Hexagonal Zr3Ti2Ir3 from first principles

The starting structure is a guess, made by putting other elements into another crystal's structure, and relaxing or resizing it with learned potentials.

Method
Structure relaxed by r2SCAN in our DFT code. Relaxed separately: PBEsol (our DFT code), the machine-learned potential MACE-MPA-0 and the hybrid HSE06 (our DFT code).

Computing times, on virtual CPUs of a shared AMD EPYC server
Method | k-points | One run
r2SCAN (our DFT code) | 5×5×6 | 72 s on 1 CPU
r2SCAN (VASP) | 5×5×6 | not given
PBEsol (our DFT code) | 5×5×6 | 41 s on 1 CPU
r2SCAN-L (VASP) | 5×5×6 | not given
r2SCAN+SOC (our DFT code) | 5×5×6 | 48 s on 4 CPUs
HSE06 (our DFT code) | 5×5×6 | 44 s on 12 CPUs
MACE-MPA-0 | n/a | under 1 s on 1 CPU
One run is the wall time to compute the 16-atom cell from scratch, at fixed geometry with those k-points, plus any analysis of its bands, orbitals and charges, which differs between methods.

HSE06 tends to make a metal's bands too wide and its moments too large, so a GGA is often nearer to measurement. The density of states is a broadened average over interpolated bands, and can be 20% or more from the value at the Fermi level itself. The k-mesh alone can make changes of about 3% in the density of states, so its trend here is hardly resolved.

Structure
The crystal is hexagonal (P63/mcm). Its primitive cell in POSCAR format:
Zr3Ti2Ir3
1.0
7.8934 0 0
-3.9467 6.8359 0
0 0 5.2838
Ti Zr Ir
4 6 6
Direct
0.3333 0.6667 0
0.6667 0.3333 0
0.6667 0.3333 0.5
0.3333 0.6667 0.5
0.2476 0 0.25
0.7524 0 0.75
0.2476 0.2476 0.75
0.7524 0.7524 0.25
0 0.2476 0.25
0 0.7524 0.75
0.594 0 0.25
0.406 0 0.75
0.594 0.594 0.75
0.406 0.406 0.25
0 0.594 0.25
0 0.406 0.75

Properties
Method | Formation energy (eV/atom) | Bulk modulus (GPa) | Density of states within 0.4 eV of E_F (states/eV per atom) | Shear modulus (GPa)
r2SCAN | −0.876 | n/a | 0.93 | n/a
PBEsol | −0.790 | 182 | 0.97 | 54
MACE-MPA-0 | −0.784 | 144 | n/a | 50
HSE06 | −0.915 | 182 | 0.75 | n/a

Stability
At 0 K, PBEsol finds no imaginary vibration at the zone centre.